Relaxed structures: P4/mmm FePt(001) on I-4 ZnGa2Se4(100)

8 cells of FePt(001) on 1 of ZnGa2Se4(100), with [100] along [010]; the film is strained by +1.4% and −0.3% in the plane and −0.6% along its normal. The learned potential PET-MAD placed the film on the substrate, for up to three pairs of terminations. DFT then relaxed up to 6 Å on each side of the interface, with the rest of the substrate held and the rest of the film rigid, and the same atoms of each slab alone.

The strained slab of P4/mmm FePt(001) alone (32 Fe and 32 Pt atoms), relaxed in r2SCAN+rVV10:
64
Lattice="5.5327 0 0 0 10.8763 0 0 0 25.92" pbc="T T F"
Fe 0.067 2.038 6.539
Fe 2.834 2.038 6.539
Fe 0.067 4.757 6.539
Fe 2.834 4.757 6.539
Fe 0.067 7.476 6.539
Fe 2.834 7.476 6.539
Fe 0.067 10.195 6.539
Fe 2.834 10.195 6.539
Pt 1.45 0.679 8.343
Pt 4.217 0.679 8.343
Pt 1.45 3.398 8.343
Pt 4.217 3.398 8.343
Pt 1.45 6.117 8.343
Pt 4.217 6.117 8.343
Pt 1.45 8.836 8.343
Pt 4.217 8.836 8.343
Fe 0.067 2.039 10.198
Fe 2.833 2.039 10.198
Fe 0.067 4.758 10.198
Fe 2.833 4.758 10.198
Fe 0.067 7.477 10.198
Fe 2.833 7.477 10.198
Fe 0.067 10.196 10.198
Fe 2.833 10.196 10.198
Pt 1.45 0.679 12.039
Pt 4.217 0.679 12.039
Pt 1.45 3.398 12.039
Pt 4.217 3.398 12.039
Pt 1.45 6.117 12.039
Pt 4.217 6.117 12.039
Pt 1.45 8.836 12.039
Pt 4.217 8.836 12.039
Fe 0.067 2.039 13.882
Fe 2.833 2.039 13.882
Fe 0.067 4.758 13.882
Fe 2.833 4.758 13.882
Fe 0.067 7.477 13.882
Fe 2.833 7.477 13.882
Fe 0.067 10.196 13.882
Fe 2.833 10.196 13.882
Pt 1.45 0.679 15.724
Pt 4.217 0.679 15.724
Pt 1.45 3.398 15.724
Pt 4.217 3.398 15.724
Pt 1.45 6.117 15.724
Pt 4.217 6.117 15.724
Pt 1.45 8.836 15.724
Pt 4.217 8.836 15.724
Fe 0.067 2.039 17.567
Fe 2.833 2.039 17.567
Fe 0.067 4.758 17.567
Fe 2.833 4.758 17.567
Fe 0.067 7.477 17.567
Fe 2.833 7.477 17.567
Fe 0.067 10.196 17.567
Fe 2.833 10.196 17.567
Pt 1.45 0.679 19.41
Pt 4.217 0.679 19.41
Pt 1.45 3.398 19.41
Pt 4.217 3.398 19.41
Pt 1.45 6.117 19.41
Pt 4.217 6.117 19.41
Pt 1.45 8.836 19.41
Pt 4.217 8.836 19.41
